Relaxed structures from a DFT study of the etch step (*O)3SiF + HF(g) → (*O)2SiF2 + *OH (HF breaking the Si-O back bond, with a neighbouring group of the surface as the proton's relay) on amorphous SiO2 with 1.4 free OH per nm²

They can include metastable forms, forms that only their symmetry keeps from distorting, and reference structures, such as a clean host or a free molecule. Many lattices were held, and may come from another functional. Learned potentials proposed many of the starting structures, and made any amorphous part.

A slab (2 F, 8 H, 57 O and 29 Si atoms), relaxed in r2SCAN+rVV10 with the first 34 atoms held:
96
Lattice="12.0481 0 0 -0.1842 12.0409 0 0 0 25" pbc="T T F"
H 6.495 8.504 6
H 1.397 2.37 6.221
H 5.891 4.253 6.189
H 11.44 11.547 6.235
O 0.269 11.591 6.618
O 0.771 2.226 6.933
O 8.161 3.645 7.092
H 10.633 4.226 7.212
Si 6.606 3.958 7.436
Si 6.571 8.685 7.449
Si 0.771 0.764 7.654
O 7.192 10.182 7.744
H 2.94 4.14 7.884
Si 9.444 3.98 8.027
O 5.941 2.668 8.148
O 7.549 7.546 8.092
O 5.076 8.57 8.086
O 2.237 0.405 8.21
O 6.488 5.182 8.481
O 9.145 0.083 8.704
O 11.695 0.874 8.784
O 9.067 5.368 8.81
O 3.884 10.753 8.875
O 9.703 2.679 8.951
Si 7.654 6.183 8.968
Si 7.948 10.878 9.001
Si 3.326 0.06 9.347
Si 10.2 1.178 9.301
Si 4.285 9.267 9.312
O 8.806 9.659 9.647
O 2.968 8.441 9.835
O 6.863 11.426 10.101
O 5.329 9.28 10.562
O 2.308 11.819 10.685
Si 2.974 4.293 9.353
O 3.064 5.886 9.519
Si 5.338 2.508 9.634
O 4.485 1.142 9.652
O 4.328 3.698 10.006
O 1.738 3.642 10.202
O 6.586 2.663 10.65
O 7.393 6.398 10.556
Si 2.863 7.041 10.6
O 10.47 1.084 10.87
O 1.405 6.804 11.274
Si 9.104 9.531 11.284
O 9.169 3.259 11.528
Si 7.737 2.521 11.749
O 4.094 7.119 11.667
O 10.517 10.174 11.736
Si 7.07 11.627 11.681
O 8.116 0.944 11.828
Si 1.369 3.322 11.763
O 9.018 7.992 11.777
Si 10.453 2.309 11.919
O 11.81 3.169 11.884
Si 7.742 7.012 12.014
Si 5.051 8.419 11.953
O 7.941 10.334 12.085
Si 2.027 0.294 12.161
O 2.096 1.935 12.227
O 6.447 7.854 12.529
O 0.311 11.917 12.495
O 5.786 11.936 12.634
O 1.795 4.63 12.672
Si 1.216 6.166 12.755
O 4.314 9.383 13.012
Si 11.33 10.769 13.019
O 8.068 5.89 13.15
O 7.232 2.97 13.192
O 10.189 1.622 13.336
O 11.748 6.101 13.342
O 2.823 11.638 13.255
O 0.226 9.561 13.557
O 1.942 7.303 13.692
Si 3.613 10.439 14.02
Si 9.338 0.536 14.241
O 10.274 11.361 14.152
Si 6.261 0.086 14.269
O 7.696 11.751 14.286
Si 1.201 8.587 14.413
Si 7.532 2.636 14.755
Si 8.294 5.664 14.753
Si 11.407 6.368 14.922
O 2.476 9.556 14.869
O 4.858 11.173 14.858
O 6.242 1.582 14.987
O 9.821 6.103 15.123
F 8.64 9.009 15.079
O 8.819 1.754 15.269
O 7.799 4.178 15.282
O 0.087 7.784 15.363
H 8.113 8.286 15.375
O 7.414 6.757 15.604
H 6.464 6.634 15.667
F 0.072 5.253 15.788

A slab (2 F, 8 H, 57 O and 29 Si atoms), relaxed in r2SCAN+rVV10 with the first 34 atoms held:
96
Lattice="12.0481 0 0 -0.1842 12.0409 0 0 0 25" pbc="T T F"
H 6.495 8.504 6
H 1.397 2.37 6.221
H 5.891 4.253 6.189
H 11.44 11.547 6.235
O 0.269 11.591 6.618
O 0.771 2.226 6.933
O 8.161 3.645 7.092
H 10.633 4.226 7.212
Si 6.606 3.958 7.436
Si 6.571 8.685 7.449
Si 0.771 0.764 7.654
O 7.192 10.182 7.744
H 2.94 4.14 7.884
Si 9.444 3.98 8.027
O 5.941 2.668 8.148
O 7.549 7.546 8.092
O 5.076 8.57 8.086
O 2.237 0.405 8.21
O 6.488 5.182 8.481
O 9.145 0.083 8.704
O 11.695 0.874 8.784
O 9.067 5.368 8.81
O 3.884 10.753 8.875
O 9.703 2.679 8.951
Si 7.654 6.183 8.968
Si 7.948 10.878 9.001
Si 3.326 0.06 9.347
Si 10.2 1.178 9.301
Si 4.285 9.267 9.312
O 8.806 9.659 9.647
O 2.968 8.441 9.835
O 6.863 11.426 10.101
O 5.329 9.28 10.562
O 2.308 11.819 10.685
Si 2.972 4.306 9.36
O 3.05 5.899 9.519
Si 5.334 2.51 9.631
O 4.482 1.145 9.651
O 4.335 3.708 10.003
O 1.746 3.673 10.235
O 7.366 6.407 10.545
O 6.591 2.633 10.643
Si 2.843 7.045 10.614
O 10.466 1.087 10.872
O 1.397 6.802 11.308
Si 9.125 9.51 11.281
O 9.161 3.245 11.552
Si 7.736 2.493 11.746
O 4.104 7.112 11.652
O 10.545 10.127 11.749
Si 7.082 11.603 11.678
Si 1.362 3.364 11.796
O 8.999 7.973 11.795
O 8.126 0.92 11.856
Si 10.463 2.307 11.929
O 11.8 3.186 11.886
Si 5.031 8.423 11.947
Si 7.698 7.015 12
O 7.967 10.323 12.085
Si 2.038 0.315 12.163
O 2.081 1.958 12.235
O 6.437 7.883 12.533
O 0.327 11.907 12.5
O 5.804 11.896 12.637
O 1.752 4.665 12.728
Si 1.242 6.24 12.841
O 4.3 9.411 12.978
Si 11.375 10.733 13.026
O 7.939 5.852 13.12
O 7.209 2.936 13.186
O 2.867 11.689 13.25
O 10.216 1.599 13.342
O 11.829 6.273 13.533
O 2.087 7.388 13.649
O 0.281 9.553 13.579
Si 3.635 10.467 14.006
O 10.274 11.324 14.141
Si 9.349 0.514 14.222
Si 6.276 0.026 14.267
O 7.713 11.696 14.316
Si 1.316 8.612 14.451
Si 8.41 5.36 14.583
Si 7.46 2.567 14.746
O 9.953 5.412 14.822
O 2.542 9.631 14.898
O 4.894 11.129 14.869
O 6.204 1.515 14.982
Si 11.3 6.571 15.092
O 8.787 1.741 15.233
O 7.601 4.121 15.293
F 10.072 7.707 15.419
O 0.382 7.831 15.492
O 7.84 6.716 15.603
H 8.695 7.286 15.687
F 11.81 5.648 16.29
H 7.493 6.48 16.475

A slab (2 F, 8 H, 57 O and 29 Si atoms), relaxed in r2SCAN+rVV10 with the first 34 atoms held:
96
Lattice="12.0481 0 0 -0.1842 12.0409 0 0 0 25" pbc="T T F"
H 6.495 8.504 6
H 1.397 2.37 6.221
H 5.891 4.253 6.189
H 11.44 11.547 6.235
O 0.269 11.591 6.618
O 0.771 2.226 6.933
O 8.161 3.645 7.092
H 10.633 4.226 7.212
Si 6.606 3.958 7.436
Si 6.571 8.685 7.449
Si 0.771 0.764 7.654
O 7.192 10.182 7.744
H 2.94 4.14 7.884
Si 9.444 3.98 8.027
O 5.941 2.668 8.148
O 7.549 7.546 8.092
O 5.076 8.57 8.086
O 2.237 0.405 8.21
O 6.488 5.182 8.481
O 9.145 0.083 8.704
O 11.695 0.874 8.784
O 9.067 5.368 8.81
O 3.884 10.753 8.875
O 9.703 2.679 8.951
Si 7.654 6.183 8.968
Si 7.948 10.878 9.001
Si 3.326 0.06 9.347
Si 10.2 1.178 9.301
Si 4.285 9.267 9.312
O 8.806 9.659 9.647
O 2.968 8.441 9.835
O 6.863 11.426 10.101
O 5.329 9.28 10.562
O 2.308 11.819 10.685
Si 2.973 4.308 9.362
O 3.054 5.901 9.526
Si 5.334 2.509 9.631
O 4.482 1.144 9.65
O 4.335 3.707 10.003
O 1.746 3.679 10.236
O 7.35 6.419 10.539
O 6.594 2.63 10.637
Si 2.842 7.047 10.62
O 10.469 1.09 10.871
O 1.397 6.807 11.315
Si 9.122 9.514 11.282
O 9.16 3.247 11.549
Si 7.736 2.493 11.743
O 4.105 7.119 11.657
Si 7.082 11.609 11.678
Si 1.36 3.372 11.798
O 8.992 7.974 11.794
O 10.539 10.13 11.755
O 8.133 0.92 11.851
Si 10.463 2.312 11.927
O 11.798 3.194 11.881
Si 5.033 8.428 11.95
Si 7.698 7.009 11.992
O 7.958 10.319 12.086
Si 2.036 0.32 12.161
O 2.079 1.964 12.232
O 0.326 11.913 12.498
O 6.436 7.874 12.559
O 5.805 11.91 12.637
O 1.746 4.672 12.732
Si 1.235 6.248 12.85
O 4.317 9.417 12.988
Si 11.373 10.741 13.029
O 7.933 5.83 13.094
O 7.198 2.933 13.177
O 2.871 11.697 13.244
O 10.221 1.606 13.34
O 11.825 6.285 13.546
O 0.286 9.564 13.577
O 2.085 7.398 13.653
Si 3.641 10.481 14.006
O 10.271 11.334 14.141
Si 9.348 0.528 14.224
Si 6.278 0.047 14.268
O 7.713 11.706 14.315
Si 1.319 8.627 14.455
Si 8.394 5.397 14.588
Si 7.458 2.59 14.743
O 9.928 5.474 14.862
O 2.55 9.644 14.895
O 4.9 11.141 14.868
O 6.205 1.532 14.984
Si 11.292 6.611 15.101
O 8.784 1.759 15.224
H 7.092 7.322 15.178
O 7.596 4.146 15.272
F 10.082 7.787 15.347
O 7.839 6.809 15.525
O 0.389 7.856 15.502
H 8.697 7.387 15.56
F 11.797 5.69 16.302

A slab (2 F, 8 H, 57 O and 29 Si atoms), relaxed in r2SCAN+rVV10 with the first 34 atoms held:
96
Lattice="12.0481 0 0 -0.1842 12.0409 0 0 0 25" pbc="T T F"
H 6.495 8.504 6
H 1.397 2.37 6.221
H 5.891 4.253 6.189
H 11.44 11.547 6.235
O 0.269 11.591 6.618
O 0.771 2.226 6.933
O 8.161 3.645 7.092
H 10.633 4.226 7.212
Si 6.606 3.958 7.436
Si 6.571 8.685 7.449
Si 0.771 0.764 7.654
O 7.192 10.182 7.744
H 2.94 4.14 7.884
Si 9.444 3.98 8.027
O 5.941 2.668 8.148
O 7.549 7.546 8.092
O 5.076 8.57 8.086
O 2.237 0.405 8.21
O 6.488 5.182 8.481
O 9.145 0.083 8.704
O 11.695 0.874 8.784
O 9.067 5.368 8.81
O 3.884 10.753 8.875
O 9.703 2.679 8.951
Si 7.654 6.183 8.968
Si 7.948 10.878 9.001
Si 3.326 0.06 9.347
Si 10.2 1.178 9.301
Si 4.285 9.267 9.312
O 8.806 9.659 9.647
O 2.968 8.441 9.835
O 6.863 11.426 10.101
O 5.329 9.28 10.562
O 2.308 11.819 10.685
Si 2.975 4.292 9.353
O 3.066 5.886 9.519
Si 5.339 2.508 9.634
O 4.485 1.142 9.651
O 4.33 3.698 10.006
O 1.74 3.64 10.202
O 6.587 2.657 10.648
O 7.388 6.395 10.555
Si 2.864 7.04 10.6
O 10.469 1.084 10.871
O 1.406 6.802 11.272
Si 9.104 9.529 11.284
O 9.168 3.257 11.528
Si 7.737 2.519 11.749
O 4.096 7.119 11.667
O 10.514 10.175 11.741
Si 7.07 11.625 11.682
O 8.117 0.942 11.836
Si 1.37 3.32 11.763
O 9.021 7.987 11.761
Si 10.454 2.309 11.919
O 11.81 3.169 11.882
Si 7.747 7.009 12.01
Si 5.054 8.417 11.952
O 7.938 10.33 12.084
Si 2.026 0.291 12.162
O 2.094 1.933 12.228
O 6.45 7.848 12.53
O 0.311 11.913 12.497
O 5.786 11.935 12.635
O 1.796 4.629 12.672
Si 1.216 6.165 12.753
O 4.321 9.379 13.017
Si 11.327 10.768 13.024
O 8.077 5.885 13.142
O 7.228 2.972 13.19
O 10.19 1.625 13.337
O 11.748 6.098 13.34
O 2.824 11.633 13.253
O 0.221 9.561 13.567
O 1.94 7.303 13.689
Si 3.613 10.435 14.021
Si 9.335 0.54 14.24
O 10.273 11.367 14.156
Si 6.258 0.086 14.269
O 7.694 11.746 14.295
Si 1.198 8.584 14.415
Si 8.3 5.662 14.747
Si 7.524 2.641 14.753
F 8.753 8.901 14.797
Si 11.412 6.358 14.922
O 2.476 9.552 14.869
O 4.858 11.171 14.86
O 6.238 1.583 14.985
O 9.83 6.072 15.13
H 8.188 8.258 15.194
O 8.813 1.761 15.264
O 7.788 4.184 15.28
O 0.087 7.776 15.366
H 6.476 6.734 15.544
O 7.435 6.784 15.579
F 0.091 5.247 15.782

A slab (2 F, 8 H, 57 O and 29 Si atoms), relaxed in r2SCAN+rVV10 with the first 34 atoms held:
96
Lattice="12.0481 0 0 -0.1842 12.0409 0 0 0 25" pbc="T T F"
H 6.495 8.504 6
H 1.397 2.37 6.221
H 5.891 4.253 6.189
H 11.44 11.547 6.235
O 0.269 11.591 6.618
O 0.771 2.226 6.933
O 8.161 3.645 7.092
H 10.633 4.226 7.212
Si 6.606 3.958 7.436
Si 6.571 8.685 7.449
Si 0.771 0.764 7.654
O 7.192 10.182 7.744
H 2.94 4.14 7.884
Si 9.444 3.98 8.027
O 5.941 2.668 8.148
O 7.549 7.546 8.092
O 5.076 8.57 8.086
O 2.237 0.405 8.21
O 6.488 5.182 8.481
O 9.145 0.083 8.704
O 11.695 0.874 8.784
O 9.067 5.368 8.81
O 3.884 10.753 8.875
O 9.703 2.679 8.951
Si 7.654 6.183 8.968
Si 7.948 10.878 9.001
Si 3.326 0.06 9.347
Si 10.2 1.178 9.301
Si 4.285 9.267 9.312
O 8.806 9.659 9.647
O 2.968 8.441 9.835
O 6.863 11.426 10.101
O 5.329 9.28 10.562
O 2.308 11.819 10.685
Si 2.974 4.292 9.353
O 3.064 5.885 9.519
Si 5.339 2.508 9.634
O 4.485 1.142 9.652
O 4.33 3.698 10.006
O 1.739 3.639 10.202
O 6.587 2.658 10.649
O 7.39 6.393 10.556
Si 2.864 7.04 10.6
O 10.47 1.084 10.871
O 1.406 6.804 11.274
Si 9.104 9.528 11.284
O 9.168 3.257 11.529
Si 7.737 2.518 11.749
O 4.095 7.119 11.667
O 10.515 10.175 11.741
Si 7.07 11.624 11.681
O 8.117 0.941 11.834
Si 1.37 3.32 11.763
O 9.021 7.986 11.76
Si 10.453 2.308 11.919
O 11.81 3.169 11.883
Si 7.747 7.01 12.011
Si 5.054 8.417 11.952
O 7.938 10.33 12.084
Si 2.026 0.292 12.162
O 2.094 1.933 12.229
O 6.449 7.85 12.53
O 0.31 11.913 12.497
O 5.786 11.934 12.635
O 1.796 4.629 12.672
Si 1.217 6.165 12.754
O 4.318 9.38 13.014
Si 11.328 10.767 13.023
O 8.076 5.888 13.148
O 7.229 2.97 13.191
O 10.189 1.622 13.337
O 11.748 6.098 13.341
O 2.824 11.634 13.253
O 0.223 9.56 13.564
O 1.941 7.302 13.691
Si 3.613 10.436 14.02
Si 9.336 0.537 14.241
O 10.274 11.364 14.157
Si 6.259 0.084 14.269
O 7.695 11.745 14.294
Si 1.199 8.584 14.415
Si 7.526 2.638 14.754
Si 8.301 5.66 14.751
F 8.718 8.889 14.767
Si 11.413 6.359 14.922
O 2.476 9.553 14.869
O 4.858 11.17 14.859
O 6.239 1.581 14.986
O 9.831 6.072 15.132
H 8.161 8.251 15.184
O 8.814 1.757 15.266
O 7.791 4.179 15.281
O 0.087 7.778 15.366
H 6.478 6.697 15.594
O 7.436 6.774 15.594
F 0.092 5.249 15.784

A slab (2 F, 8 H, 57 O and 29 Si atoms), relaxed in r2SCAN+rVV10 with the first 34 atoms held:
96
Lattice="12.0481 0 0 -0.1842 12.0409 0 0 0 25" pbc="T T F"
H 6.495 8.504 6
H 1.397 2.37 6.221
H 5.891 4.253 6.189
H 11.44 11.547 6.235
O 0.269 11.591 6.618
O 0.771 2.226 6.933
O 8.161 3.645 7.092
H 10.633 4.226 7.212
Si 6.606 3.958 7.436
Si 6.571 8.685 7.449
Si 0.771 0.764 7.654
O 7.192 10.182 7.744
H 2.94 4.14 7.884
Si 9.444 3.98 8.027
O 5.941 2.668 8.148
O 7.549 7.546 8.092
O 5.076 8.57 8.086
O 2.237 0.405 8.21
O 6.488 5.182 8.481
O 9.145 0.083 8.704
O 11.695 0.874 8.784
O 9.067 5.368 8.81
O 3.884 10.753 8.875
O 9.703 2.679 8.951
Si 7.654 6.183 8.968
Si 7.948 10.878 9.001
Si 3.326 0.06 9.347
Si 10.2 1.178 9.301
Si 4.285 9.267 9.312
O 8.806 9.659 9.647
O 2.968 8.441 9.835
O 6.863 11.426 10.101
O 5.329 9.28 10.562
O 2.308 11.819 10.685
Si 3.053 4.289 9.367
O 3.107 5.885 9.517
O 4.472 1.137 9.64
Si 5.373 2.456 9.626
O 4.423 3.691 10.03
O 1.823 3.661 10.234
O 6.715 2.335 10.525
O 7.331 6.412 10.539
Si 2.857 7.033 10.599
O 10.4 1.094 10.884
O 1.399 6.777 11.278
Si 9.129 9.445 11.259
O 9.108 3.2 11.617
O 10.582 10.034 11.642
O 4.096 7.097 11.653
Si 7.071 11.527 11.698
Si 7.699 2.443 11.772
O 11.787 3.235 11.767
Si 1.357 3.365 11.77
O 8.974 7.921 11.786
Si 10.474 2.328 11.948
Si 5.005 8.425 11.942
Si 7.643 6.994 12.021
O 7.997 10.284 12.075
Si 2.005 0.309 12.151
O 8.158 0.845 12.168
O 2.025 1.95 12.241
O 0.3 11.869 12.44
O 6.415 7.934 12.529
O 5.758 11.782 12.597
O 1.736 4.661 12.723
Si 1.235 6.232 12.811
O 4.182 9.392 12.92
Si 11.288 10.738 12.939
O 6.851 2.973 12.997
O 7.798 5.841 13.132
O 2.831 11.705 13.248
O 10.348 1.646 13.377
O 11.829 6.226 13.558
O 2.006 7.432 13.623
O 0.173 9.574 13.612
Si 9.146 0.574 13.926
O 10.069 11.335 13.875
Si 3.592 10.463 13.973
Si 6.017 11.968 14.25
Si 1.294 8.694 14.411
O 7.61 11.627 14.388
Si 7.077 2.589 14.57
O 9.482 4.77 14.671
Si 7.945 5.317 14.684
O 5.944 1.439 14.83
O 8.511 1.868 14.832
O 2.494 9.673 14.888
O 4.847 11.021 14.86
Si 11.436 6.775 15.042
F 10.018 7.467 14.961
H 9.696 4.019 15.234
O 7.009 4.062 15.223
O 0.425 7.922 15.55
O 7.55 6.48 15.728
H 8.021 7.313 15.658
F 11.478 5.665 16.147

A slab (2 F, 8 H, 57 O and 29 Si atoms), relaxed in r2SCAN+rVV10 with the first 34 atoms held:
96
Lattice="12.0481 0 0 -0.1842 12.0409 0 0 0 25" pbc="T T F"
H 6.495 8.504 6
H 1.397 2.37 6.221
H 5.891 4.253 6.189
H 11.44 11.547 6.235
O 0.269 11.591 6.618
O 0.771 2.226 6.933
O 8.161 3.645 7.092
H 10.633 4.226 7.212
Si 6.606 3.958 7.436
Si 6.571 8.685 7.449
Si 0.771 0.764 7.654
O 7.192 10.182 7.744
H 2.94 4.14 7.884
Si 9.444 3.98 8.027
O 5.941 2.668 8.148
O 7.549 7.546 8.092
O 5.076 8.57 8.086
O 2.237 0.405 8.21
O 6.488 5.182 8.481
O 9.145 0.083 8.704
O 11.695 0.874 8.784
O 9.067 5.368 8.81
O 3.884 10.753 8.875
O 9.703 2.679 8.951
Si 7.654 6.183 8.968
Si 7.948 10.878 9.001
Si 3.326 0.06 9.347
Si 10.2 1.178 9.301
Si 4.285 9.267 9.312
O 8.806 9.659 9.647
O 2.968 8.441 9.835
O 6.863 11.426 10.101
O 5.329 9.28 10.562
O 2.308 11.819 10.685
Si 3.054 4.289 9.367
O 3.108 5.885 9.515
O 4.472 1.137 9.641
Si 5.373 2.456 9.625
O 4.424 3.692 10.031
O 1.824 3.656 10.231
O 6.717 2.333 10.521
O 7.333 6.412 10.538
Si 2.855 7.032 10.597
O 10.398 1.096 10.885
O 1.396 6.772 11.273
Si 9.131 9.444 11.26
O 9.106 3.205 11.62
O 10.583 10.034 11.643
O 4.095 7.095 11.652
Si 7.072 11.525 11.697
Si 7.698 2.445 11.769
O 11.788 3.237 11.766
Si 1.36 3.364 11.768
O 8.975 7.92 11.782
Si 10.476 2.332 11.947
Si 5.005 8.422 11.941
Si 7.645 6.997 12.02
O 8 10.285 12.077
Si 2.004 0.307 12.151
O 8.157 0.848 12.171
O 2.025 1.949 12.241
O 0.299 11.869 12.441
O 6.414 7.931 12.525
O 5.758 11.777 12.597
O 1.745 4.66 12.717
Si 1.234 6.229 12.808
O 4.18 9.39 12.918
Si 11.286 10.739 12.943
O 6.841 2.976 12.99
O 7.799 5.83 13.121
O 2.831 11.703 13.248
O 10.344 1.66 13.381
O 11.834 6.211 13.562
O 2.004 7.436 13.611
O 0.167 9.578 13.624
Si 9.141 0.582 13.921
O 10.066 11.347 13.869
Si 3.588 10.457 13.971
Si 6.014 11.961 14.248
Si 1.289 8.69 14.412
O 7.609 11.64 14.392
Si 7.053 2.586 14.562
Si 7.897 5.331 14.675
O 5.929 1.433 14.824
O 8.5 1.888 14.823
O 9.432 4.801 14.797
O 2.492 9.668 14.888
O 4.844 11.015 14.86
F 10.029 7.404 15.006
H 9.578 3.916 15.149
Si 11.452 6.746 15.058
O 6.968 4.058 15.22
O 7.443 6.597 15.567
O 0.438 7.907 15.554
F 11.566 5.616 16.14
H 7.151 6.427 16.465

A slab (2 F, 8 H, 57 O and 29 Si atoms), relaxed in r2SCAN+rVV10 with the first 34 atoms held:
96
Lattice="12.0481 0 0 -0.1842 12.0409 0 0 0 25" pbc="T T F"
H 6.495 8.504 6
H 1.397 2.37 6.221
H 5.891 4.253 6.189
H 11.44 11.547 6.235
O 0.269 11.591 6.618
O 0.771 2.226 6.933
O 8.161 3.645 7.092
H 10.633 4.226 7.212
Si 6.606 3.958 7.436
Si 6.571 8.685 7.449
Si 0.771 0.764 7.654
O 7.192 10.182 7.744
H 2.94 4.14 7.884
Si 9.444 3.98 8.027
O 5.941 2.668 8.148
O 7.549 7.546 8.092
O 5.076 8.57 8.086
O 2.237 0.405 8.21
O 6.488 5.182 8.481
O 9.145 0.083 8.704
O 11.695 0.874 8.784
O 9.067 5.368 8.81
O 3.884 10.753 8.875
O 9.703 2.679 8.951
Si 7.654 6.183 8.968
Si 7.948 10.878 9.001
Si 3.326 0.06 9.347
Si 10.2 1.178 9.301
Si 4.285 9.267 9.312
O 8.806 9.659 9.647
O 2.968 8.441 9.835
O 6.863 11.426 10.101
O 5.329 9.28 10.562
O 2.308 11.819 10.685
Si 2.956 4.303 9.363
O 2.996 5.897 9.536
Si 5.333 2.516 9.634
O 4.476 1.151 9.652
O 4.323 3.712 10
O 1.728 3.672 10.244
O 7.345 6.422 10.538
Si 2.835 7.053 10.626
O 6.584 2.647 10.652
O 10.498 1.105 10.871
Si 9.128 9.481 11.286
O 1.401 6.833 11.374
O 9.157 3.248 11.563
O 4.099 7.108 11.655
Si 7.107 11.598 11.672
O 8.146 0.917 11.814
Si 7.731 2.486 11.755
Si 1.349 3.367 11.805
O 8.982 7.944 11.794
O 10.558 10.079 11.779
Si 10.455 2.31 11.942
O 11.783 3.224 11.93
Si 5.026 8.427 11.94
Si 7.66 7.003 12.017
O 7.989 10.319 12.078
Si 2.051 0.316 12.165
O 2.057 1.959 12.238
O 6.426 7.922 12.531
O 0.359 11.863 12.515
O 5.831 11.87 12.635
O 1.771 4.667 12.742
Si 1.305 6.241 12.895
O 4.246 9.419 12.929
Si 11.381 10.715 13.046
O 7.818 5.817 13.104
O 7.205 2.869 13.203
O 2.916 11.739 13.246
O 10.228 1.585 13.347
O 0.3 9.526 13.617
O 11.926 6.236 13.709
O 2.123 7.409 13.709
H 10.106 4.974 13.778
Si 3.698 10.511 13.977
Si 9.369 0.515 14.249
O 10.312 11.326 14.166
O 7.758 11.67 14.294
Si 6.141 12.019 14.263
Si 1.436 8.707 14.463
O 9.629 4.787 14.594
Si 8.085 5.309 14.646
Si 7.404 2.52 14.783
O 2.615 9.718 14.913
O 4.962 11.067 14.861
O 6.188 1.431 14.997
F 10.161 7.57 15.04
O 8.77 1.726 15.245
Si 11.555 6.866 15.183
O 7.295 4.028 15.361
O 7.7 6.557 15.597
O 0.588 7.986 15.649
F 11.539 5.776 16.304
H 7.381 6.341 16.476
